Relaxed structures from a DFT study of the Σ49 (853)[-111] symmetric tilt grain boundary in bcc Mo

They can include metastable forms and reference structures, such as a clean host or a free molecule. Learned potentials proposed many of the starting structures, and made any amorphous part.

One form of the boundary (Mo92), relaxed in r2SCAN:
92
Lattice="2.7287 0 0 0.9096 18.0082 0 0 0 29.7394" pbc="T T T"
Mo 2.962 16.919 0.156
Mo 1.14 5.704 0.481
Mo 2.958 12.479 0.786
Mo 1.131 1.285 1.14
Mo 2.962 8.099 1.441
Mo 2.033 14.898 1.74
Mo 0.256 3.663 2.054
Mo 2.037 10.459 2.428
Mo 1.134 17.294 2.723
Mo 2.073 6.086 3.001
Mo 1.127 12.84 3.288
Mo 2.053 1.638 3.744
Mo 1.144 8.489 4.029
Mo 2.936 15.277 4.247
Mo 1.201 4.006 4.511
Mo 2.97 10.786 5.063
Mo 2.019 17.649 5.334
Mo 2.978 6.489 5.499
Mo 1.939 13.168 5.69
Mo 0.304 1.938 6.416
Mo 2.171 8.858 6.734
Mo 1.13 15.6 6.731
Mo 2.219 4.392 6.862
Mo 2.674 13.396 8.015
Mo 0.675 6.596 8.146
Mo 2.626 17.862 8.144
Mo 0.759 10.942 8.461
Mo 1.484 4.164 9.187
Mo 3.433 15.493 9.378
Mo 1.564 8.645 9.544
Mo 2.516 1.782 9.815
Mo 1.656 13.01 10.367
Mo 2.482 6.273 10.63
Mo 1.599 17.493 10.849
Mo 2.508 10.642 11.133
Mo 0.672 3.836 11.59
Mo 2.528 15.09 11.876
Mo 0.679 8.29 12.155
Mo 1.582 1.455 12.449
Mo 0.711 12.667 12.823
Mo 1.578 5.894 13.137
Mo 3.416 17.103 13.436
Mo 1.586 10.289 13.737
Mo 2.503 3.475 14.092
Mo 1.595 14.708 14.396
Mo 2.507 7.915 14.722
Mo 0.677 1.089 15.025
Mo 2.498 12.304 15.351
Mo 0.681 5.529 15.656
Mo 2.507 16.723 16.01
Mo 0.677 9.909 16.311
Mo 1.605 3.11 16.61
Mo 3.382 14.346 16.924
Mo 1.601 7.549 17.298
Mo 2.504 0.714 17.593
Mo 1.565 11.922 17.871
Mo 2.512 5.169 18.158
Mo 1.585 16.37 18.614
Mo 2.494 9.519 18.899
Mo 0.702 2.731 19.117
Mo 2.437 14.002 19.381
Mo 0.668 7.222 19.932
Mo 1.619 0.36 20.204
Mo 0.66 11.519 20.369
Mo 1.699 4.84 20.56
Mo 3.334 16.071 21.286
Mo 2.509 2.408 21.601
Mo 1.467 9.15 21.604
Mo 1.419 13.616 21.732
Mo 0.964 4.612 22.885
Mo 1.012 0.146 23.013
Mo 2.963 11.412 23.016
Mo 2.879 7.066 23.331
Mo 2.154 13.844 24.057
Mo 0.206 2.515 24.248
Mo 2.074 9.364 24.413
Mo 1.123 16.226 24.685
Mo 1.982 4.998 25.236
Mo 1.157 11.735 25.5
Mo 2.04 0.515 25.718
Mo 1.131 7.366 26.003
Mo 2.966 14.173 26.459
Mo 1.11 2.918 26.746
Mo 2.959 9.718 27.024
Mo 2.056 16.553 27.319
Mo 2.928 5.341 27.693
Mo 2.06 12.114 28.007
Mo 0.222 0.905 28.306
Mo 2.052 7.719 28.607
Mo 1.135 14.533 28.961
Mo 2.043 3.3 29.266
Mo 1.131 10.093 29.592

One form of the boundary (Mo88), relaxed in r2SCAN:
88
Lattice="2.7287 0 0 0.9096 18.0082 0 0 0 28.4471" pbc="T T T"
Mo 2.913 14.505 0.19
Mo 1.08 3.297 0.557
Mo 2.902 10.093 0.811
Mo 1.993 16.89 1.181
Mo 2.944 5.666 1.417
Mo 1.975 12.485 1.806
Mo 0.18 1.286 2.166
Mo 2.016 8.073 2.362
Mo 1.083 14.858 2.742
Mo 2.012 3.656 3.125
Mo 1.079 10.479 3.359
Mo 2.914 17.276 3.707
Mo 1.153 6.026 3.908
Mo 2.863 12.826 4.4
Mo 1.078 1.672 4.755
Mo 2.908 8.468 4.862
Mo 1.952 15.178 5.219
Mo 0.269 4.002 5.741
Mo 1.959 10.824 5.934
Mo 1.127 17.642 6.195
Mo 2.193 6.429 6.308
Mo 1.001 13.046 7.134
Mo 1.764 2.063 7.5
Mo 0.838 8.838 7.468
Mo 2.724 15.5 7.593
Mo 1.523 6.512 8.636
Mo 1.744 11.001 8.833
Mo 3.45 17.794 8.805
Mo 2.562 4.103 9.148
Mo 1.655 15.44 9.895
Mo 2.564 8.665 10.001
Mo 0.722 1.84 10.235
Mo 2.596 13.037 10.412
Mo 0.727 6.223 11.004
Mo 2.559 17.504 11.333
Mo 0.749 10.709 11.475
Mo 1.632 3.843 11.819
Mo 3.477 15.067 12.272
Mo 1.644 8.299 12.507
Mo 2.55 1.502 12.843
Mo 1.629 12.694 13.071
Mo 2.56 5.875 13.487
Mo 1.644 17.112 13.84
Mo 2.541 10.327 14.048
Mo 0.725 3.503 14.414
Mo 2.558 14.711 14.78
Mo 0.736 7.916 15.035
Mo 1.645 1.118 15.404
Mo 0.694 12.342 15.641
Mo 1.663 5.523 16.03
Mo 3.458 16.722 16.39
Mo 1.622 9.935 16.585
Mo 2.556 3.15 16.965
Mo 1.626 14.352 17.348
Mo 2.559 7.53 17.583
Mo 0.724 0.732 17.93
Mo 2.485 11.982 18.132
Mo 0.775 5.182 18.623
Mo 2.56 16.337 18.978
Mo 0.73 9.54 19.085
Mo 1.686 2.83 19.443
Mo 3.369 14.006 19.964
Mo 1.68 7.184 20.158
Mo 2.511 0.366 20.418
Mo 1.446 11.579 20.531
Mo 2.637 4.962 21.357
Mo 2.8 9.17 21.691
Mo 1.874 15.946 21.724
Mo 0.914 2.509 21.817
Mo 2.116 11.496 22.859
Mo 0.188 0.215 23.029
Mo 1.894 7.007 23.056
Mo 1.077 13.905 23.372
Mo 1.983 2.568 24.119
Mo 1.074 9.343 24.225
Mo 2.916 16.168 24.459
Mo 1.042 4.971 24.636
Mo 2.912 11.785 25.227
Mo 1.08 0.505 25.557
Mo 2.889 7.299 25.698
Mo 2.006 14.165 26.043
Mo 0.162 2.942 26.495
Mo 1.994 9.709 26.73
Mo 1.088 16.506 27.067
Mo 2.009 5.314 27.295
Mo 1.078 12.133 27.71
Mo 1.994 0.896 28.064
Mo 1.097 7.681 28.271

One form of the boundary (Mo90), relaxed in r2SCAN:
90
Lattice="2.7287 0 0 0.9096 18.0082 0 0 0 29.0862" pbc="T T T"
Mo 2.692 17.031 0.101
Mo 0.846 5.791 0.559
Mo 2.702 12.6 0.662
Mo 0.843 1.413 1.186
Mo 2.676 8.188 1.448
Mo 1.792 15.013 1.603
Mo 2.657 3.766 2.233
Mo 1.775 10.566 2.356
Mo 3.6 17.432 2.678
Mo 1.772 6.141 3.067
Mo 0.877 12.946 3.134
Mo 1.777 1.781 3.825
Mo 0.87 8.575 3.968
Mo 2.7 15.386 4.086
Mo 0.888 4.091 4.92
Mo 2.706 10.892 4.989
Mo 1.778 17.731 5.266
Mo 2.664 6.509 5.462
Mo 1.745 13.286 5.485
Mo 2.763 2.015 6.523
Mo 1.832 8.857 6.547
Mo 0.851 15.586 6.568
Mo 0.9 6.523 7.797
Mo 2.728 13.276 7.767
Mo 2.731 17.756 7.921
Mo 0.973 10.829 8.236
Mo 1.882 4.017 8.278
Mo 1.013 15.351 9.192
Mo 1.859 8.536 9.314
Mo 2.773 1.746 9.441
Mo 1.883 12.898 10.125
Mo 2.759 6.099 10.194
Mo 1.874 17.395 10.568
Mo 2.773 10.534 10.899
Mo 0.928 3.733 11.01
Mo 2.823 14.976 11.654
Mo 0.959 8.152 11.82
Mo 1.856 1.377 12.064
Mo 0.987 12.566 12.583
Mo 1.854 5.755 12.688
Mo 0.975 16.997 13.14
Mo 1.874 10.18 13.452
Mo 2.748 3.374 13.608
Mo 1.899 14.597 14.18
Mo 2.77 7.79 14.345
Mo 0.947 0.977 14.644
Mo 2.792 12.217 15.102
Mo 0.937 5.408 15.205
Mo 2.795 16.595 15.729
Mo 0.963 9.821 15.992
Mo 1.846 2.995 16.146
Mo 0.981 14.242 16.776
Mo 1.863 7.443 16.899
Mo 0.038 0.576 17.221
Mo 1.866 11.867 17.61
Mo 2.761 5.062 17.677
Mo 1.862 16.227 18.368
Mo 2.768 9.434 18.512
Mo 0.939 2.622 18.629
Mo 0.933 7.116 19.532
Mo 2.75 13.917 19.463
Mo 1.86 0.277 19.809
Mo 1.894 4.723 20.028
Mo 0.974 11.499 20.005
Mo 2.787 2.423 21.111
Mo 1.806 9.152 21.091
Mo 0.876 15.993 21.067
Mo 0.911 4.732 22.31
Mo 2.738 11.485 22.341
Mo 0.908 0.252 22.464
Mo 2.665 7.179 22.779
Mo 1.756 13.991 22.821
Mo 2.625 2.657 23.735
Mo 1.779 9.473 23.857
Mo 0.866 16.262 23.984
Mo 1.755 5.11 24.668
Mo 0.88 11.909 24.737
Mo 1.764 0.613 25.111
Mo 0.865 7.474 25.442
Mo 2.711 14.275 25.553
Mo 0.815 3.032 26.197
Mo 2.679 9.856 26.364
Mo 1.783 16.631 26.607
Mo 2.651 5.442 27.126
Mo 1.784 12.253 27.232
Mo 2.663 1.011 27.683
Mo 1.764 7.828 27.995
Mo 0.89 14.635 28.151
Mo 1.739 3.411 28.723
Mo 0.868 10.218 28.888

One form of the boundary (Mo182), relaxed in r2SCAN:
182
Lattice="5.4573 0 0 -1.8191 18.0082 0 0 0 29.4602" pbc="T T T"
Mo 0.457 7.998 0.187
Mo 3.182 7.996 0.185
Mo 2.262 14.777 0.546
Mo -0.47 14.782 0.55
Mo 0.47 3.564 0.787
Mo 3.197 3.564 0.786
Mo -0.472 10.365 1.199
Mo 2.254 10.371 1.204
Mo -1.363 17.177 1.471
Mo 1.36 17.172 1.482
Mo -0.432 5.984 1.721
Mo 2.297 5.982 1.718
Mo 1.316 12.738 2.129
Mo 4.101 12.735 2.161
Mo 2.265 1.537 2.462
Mo 4.993 1.541 2.46
Mo 1.359 8.392 2.767
Mo 4.091 8.393 2.766
Mo 0.423 15.138 3.057
Mo 3.183 15.152 3.06
Mo 1.381 3.904 3.251
Mo 4.11 3.904 3.25
Mo 3.2 10.703 3.794
Mo 0.428 10.739 3.85
Mo -0.47 17.554 4.04
Mo 2.28 17.564 4.012
Mo 0.479 6.372 4.191
Mo 3.209 6.369 4.19
Mo 2.196 13.04 4.461
Mo -0.458 13.016 4.924
Mo 0.494 1.821 5.151
Mo 3.228 1.82 5.158
Mo -0.439 8.785 5.449
Mo 2.287 8.797 5.457
Mo -1.412 15.516 5.53
Mo 1.304 15.635 5.527
Mo 2.266 4.287 5.614
Mo 4.996 4.293 5.612
Mo 0.46 6.604 6.835
Mo 3.182 6.607 6.826
Mo 2.334 13.49 6.751
Mo 0.57 11.047 6.913
Mo 2.341 17.85 6.857
Mo -0.4 17.854 6.876
Mo 3.346 11.019 6.973
Mo 1.333 4.28 7.911
Mo 4.061 4.28 7.909
Mo 0.451 15.507 7.992
Mo 3.206 15.561 8.043
Mo 4.119 8.741 8.162
Mo 1.383 8.758 8.153
Mo 2.299 1.883 8.436
Mo 5.019 1.888 8.445
Mo -1.281 13.099 8.826
Mo 1.348 13.114 8.96
Mo -0.433 6.389 9.316
Mo 2.297 6.385 9.319
Mo -1.352 17.583 9.495
Mo 1.368 17.571 9.482
Mo 2.303 10.742 9.719
Mo -0.437 10.752 9.7
Mo 0.469 3.94 10.276
Mo 3.196 3.942 10.275
Mo -0.44 15.178 10.48
Mo 2.295 15.178 10.494
Mo 0.473 8.413 10.776
Mo 3.201 8.411 10.779
Mo 1.368 1.554 11.082
Mo 4.093 1.563 11.091
Mo 0.464 12.761 11.404
Mo 3.209 12.761 11.378
Mo 1.379 6.008 11.809
Mo 4.108 6.007 11.814
Mo 0.46 17.199 12.051
Mo 3.186 17.207 12.053
Mo 1.364 10.401 12.335
Mo 4.095 10.396 12.335
Mo 2.287 3.588 12.763
Mo 5.022 3.587 12.757
Mo -1.362 14.806 12.995
Mo 1.369 14.8 12.995
Mo -0.434 8.022 13.361
Mo 2.29 8.022 13.357
Mo 0.461 1.203 13.664
Mo 3.186 1.208 13.661
Mo -0.46 12.406 13.932
Mo 2.273 12.405 13.935
Mo 0.472 5.63 14.345
Mo 3.204 5.631 14.328
Mo -0.448 16.829 14.61
Mo 2.281 16.833 14.617
Mo 0.456 10.012 14.915
Mo 3.182 10.01 14.917
Mo 1.377 3.231 15.276
Mo 4.109 3.226 15.281
Mo 0.441 14.444 15.516
Mo 3.168 14.444 15.517
Mo 1.385 7.637 15.934
Mo 4.11 7.643 15.929
Mo 2.278 0.836 16.212
Mo 5.002 0.832 16.201
Mo 1.341 12.026 16.448
Mo 4.07 12.024 16.451
Mo -0.463 5.273 16.891
Mo 2.322 5.27 16.86
Mo -1.354 16.467 17.19
Mo 1.373 16.472 17.192
Mo -0.453 9.616 17.496
Mo 2.28 9.616 17.497
Mo 0.456 2.856 17.79
Mo 3.215 2.87 17.787
Mo -0.472 14.104 17.98
Mo 2.257 14.105 17.981
Mo 0.438 7.305 18.524
Mo 3.21 7.27 18.58
Mo 1.359 0.444 18.742
Mo 4.108 0.455 18.77
Mo 0.429 11.639 18.92
Mo 3.16 11.636 18.921
Mo 1.442 4.968 19.192
Mo 4.096 4.992 19.654
Mo 0.41 16.188 19.888
Mo 3.144 16.187 19.882
Mo 1.351 9.211 20.187
Mo 4.078 9.223 20.179
Mo 2.334 2.374 20.257
Mo 5.05 2.493 20.26
Mo -1.358 13.715 20.342
Mo 1.372 13.721 20.344
Mo 1.304 4.518 21.481
Mo 1.298 0.158 21.587
Mo 4.038 0.154 21.606
Mo 3.068 6.961 21.643
Mo 0.456 11.401 21.556
Mo 3.178 11.404 21.565
Mo 0.292 6.989 21.703
Mo -0.423 13.728 22.639
Mo 2.305 13.728 22.641
Mo 3.188 2.502 22.722
Mo 0.432 2.447 22.773
Mo -0.481 9.267 22.892
Mo 2.255 9.25 22.883
Mo -1.381 16.12 23.175
Mo 1.34 16.126 23.166
Mo 4.919 4.909 23.556
Mo 2.29 4.894 23.69
Mo 1.341 11.623 24.049
Mo 4.071 11.619 24.046
Mo 2.27 0.437 24.212
Mo 4.991 0.425 24.225
Mo 1.335 7.266 24.449
Mo 4.075 7.256 24.43
Mo 0.442 14.066 25.005
Mo 3.169 14.068 25.006
Mo 1.343 2.83 25.224
Mo 4.078 2.831 25.211
Mo 0.437 9.598 25.51
Mo 3.165 9.595 25.506
Mo -0.455 16.446 25.821
Mo 2.27 16.454 25.812
Mo 0.429 5.248 26.108
Mo 3.174 5.247 26.134
Mo -0.47 12.001 26.544
Mo 2.26 12 26.539
Mo 0.452 0.801 26.783
Mo 3.178 0.809 26.781
Mo -0.457 7.612 27.065
Mo 2.274 7.607 27.065
Mo -1.384 14.421 27.487
Mo 1.351 14.42 27.493
Mo 2.269 3.208 27.725
Mo 5 3.203 27.725
Mo 1.348 9.987 28.088
Mo 4.072 9.986 28.091
Mo 0.452 16.8 28.392
Mo 3.178 16.806 28.395
Mo 1.365 5.603 28.665
Mo 4.099 5.602 28.662
Mo 0.434 12.377 29.059
Mo 3.166 12.378 29.076
Mo 1.357 1.176 29.347
Mo 4.086 1.18 29.34

The cleaved cell (Mo92), relaxed in r2SCAN:
92
Lattice="2.7287 0 0 0.9096 18.0082 0 0 0 42.7394" pbc="T T F"
Mo 2.498 13.375 6.997
Mo 0.689 6.574 7.306
Mo 2.493 17.772 7.596
Mo 0.668 10.999 7.84
Mo 1.584 4.203 8.148
Mo 3.403 15.418 8.354
Mo 1.63 8.625 8.658
Mo 2.545 1.826 8.961
Mo 1.653 13.026 9.323
Mo 2.568 6.236 9.63
Mo 1.669 17.451 9.942
Mo 2.563 10.64 10.266
Mo 0.75 3.84 10.577
Mo 2.553 15.059 10.905
Mo 0.749 8.253 11.231
Mo 1.65 1.448 11.53
Mo 0.716 12.654 11.89
Mo 1.631 5.864 12.196
Mo 3.448 17.075 12.524
Mo 1.629 10.266 12.837
Mo 2.544 3.464 13.141
Mo 1.611 14.69 13.462
Mo 2.548 7.888 13.801
Mo 0.714 1.076 14.097
Mo 2.53 12.291 14.409
Mo 0.727 5.506 14.71
Mo 2.544 16.71 15.068
Mo 0.725 9.896 15.382
Mo 1.649 3.101 15.66
Mo 3.423 14.337 15.977
Mo 1.654 7.53 16.358
Mo 2.548 0.702 16.651
Mo 1.605 11.91 16.933
Mo 2.555 5.153 17.211
Mo 1.616 16.363 17.676
Mo 2.541 9.501 17.966
Mo 0.74 2.714 18.17
Mo 2.469 13.992 18.438
Mo 0.717 7.203 19.005
Mo 1.65 0.352 19.27
Mo 0.703 11.508 19.435
Mo 1.732 4.816 19.612
Mo 3.361 16.066 20.359
Mo 1.539 9.153 20.646
Mo 2.548 2.413 20.66
Mo 1.449 13.612 20.782
Mo 0.964 4.64 21.942
Mo 1.001 0.158 22.068
Mo 2.918 11.406 22.069
Mo 2.846 7.091 22.385
Mo 2.145 13.858 23.114
Mo 0.186 2.537 23.307
Mo 2.033 9.378 23.483
Mo 1.11 16.244 23.741
Mo 1.962 5.017 24.295
Mo 1.135 11.752 24.562
Mo 2.025 0.532 24.772
Mo 1.103 7.387 25.069
Mo 2.952 14.19 25.519
Mo 1.089 2.94 25.806
Mo 2.942 9.74 26.092
Mo 2.047 16.57 26.381
Mo 2.911 5.364 26.76
Mo 2.043 12.142 27.073
Mo 0.21 0.928 27.356
Mo 2.03 7.74 27.672
Mo 1.122 14.546 28.024
Mo 2.016 3.321 28.329
Mo 1.109 10.117 28.64
Mo 2.943 16.927 28.937
Mo 1.098 5.72 29.276
Mo 2.939 12.504 29.594
Mo 1.115 1.297 29.902
Mo 2.934 8.107 30.214
Mo 2.027 14.904 30.54
Mo 0.203 3.685 30.85
Mo 2.045 10.488 31.207
Mo 1.144 17.292 31.507
Mo 2.04 6.092 31.835
Mo 1.146 12.881 32.16
Mo 2.05 1.672 32.473
Mo 1.155 8.483 32.796
Mo 2.964 15.276 33.106
Mo 1.14 4.058 33.416
Mo 2.941 10.866 33.775
Mo 2.026 17.665 34.079
Mo 2.891 6.451 34.385
Mo 1.98 13.243 34.588
Mo 0.155 2.031 34.899
Mo 1.981 8.805 35.142
Mo 1.086 15.614 35.431
Mo 1.985 4.407 35.743

The cleaved cell (Mo92), relaxed in r2SCAN:
92
Lattice="2.7287 0 0 0.9096 18.0082 0 0 0 42.7394" pbc="T T F"
Mo 2.458 13.387 6.702
Mo 0.671 6.572 6.989
Mo 0.611 11.024 7.531
Mo 1.545 4.249 7.842
Mo 3.325 15.408 8.136
Mo 1.591 8.639 8.339
Mo 2.493 1.853 8.748
Mo 1.588 13.048 9.02
Mo 2.518 6.254 9.331
Mo 1.609 17.489 9.558
Mo 2.522 10.652 9.956
Mo 0.684 3.857 10.27
Mo 2.51 15.089 10.575
Mo 0.704 8.275 10.916
Mo 1.611 1.458 11.2
Mo 0.671 12.678 11.571
Mo 1.592 5.889 11.887
Mo 3.417 17.101 12.157
Mo 1.586 10.28 12.527
Mo 2.499 3.476 12.815
Mo 1.571 14.72 13.139
Mo 2.503 7.906 13.485
Mo 0.677 1.086 13.767
Mo 2.486 12.315 14.086
Mo 0.691 5.525 14.4
Mo 2.488 16.728 14.739
Mo 0.684 9.915 15.066
Mo 1.606 3.117 15.338
Mo 3.379 14.353 15.655
Mo 1.611 7.548 16.039
Mo 2.503 0.721 16.321
Mo 1.562 11.932 16.609
Mo 2.52 5.168 16.898
Mo 1.578 16.38 17.339
Mo 2.5 9.522 17.646
Mo 0.698 2.732 17.848
Mo 2.432 14.011 18.116
Mo 0.676 7.223 18.677
Mo 1.605 0.363 18.932
Mo 0.661 11.526 19.106
Mo 1.706 4.837 19.298
Mo 3.319 16.079 20.026
Mo 2.495 2.408 20.337
Mo 1.487 9.16 20.336
Mo 1.424 13.627 20.465
Mo 0.978 4.62 21.627
Mo 2.97 11.413 21.75
Mo 1.049 0.151 21.755
Mo 2.878 7.073 22.057
Mo 2.167 13.835 22.792
Mo 0.223 2.517 22.975
Mo 2.075 9.362 23.149
Mo 1.149 16.218 23.406
Mo 1.988 4.998 23.974
Mo 1.169 11.729 24.239
Mo 2.059 0.511 24.438
Mo 1.135 7.368 24.739
Mo 2.985 14.163 25.193
Mo 1.123 2.917 25.475
Mo 2.975 9.716 25.764
Mo 2.078 16.545 26.039
Mo 2.937 5.344 26.436
Mo 2.076 12.114 26.747
Mo 0.245 0.901 27.024
Mo 2.063 7.716 27.344
Mo 1.156 14.523 27.694
Mo 2.048 3.301 27.998
Mo 1.139 10.091 28.317
Mo 2.99 16.901 28.604
Mo 1.124 5.698 28.958
Mo 2.975 12.476 29.267
Mo 1.14 1.282 29.565
Mo 2.967 8.082 29.889
Mo 2.056 14.871 30.217
Mo 0.234 3.666 30.519
Mo 2.071 10.468 30.891
Mo 1.16 17.265 31.132
Mo 2.067 6.063 31.516
Mo 1.179 12.85 31.822
Mo 2.075 1.657 32.129
Mo 1.184 8.457 32.473
Mo 2.971 15.243 32.763
Mo 1.188 4.038 33.097
Mo 2.949 10.856 33.452
Mo 2.083 17.632 33.697
Mo 2.93 6.43 34.06
Mo 2.048 13.233 34.273
Mo 0.206 2.008 34.683
Mo 2.013 8.785 34.815
Mo 1.107 15.625 35.19
Mo 2.008 4.369 35.439
Mo 2.958 17.957 36.037
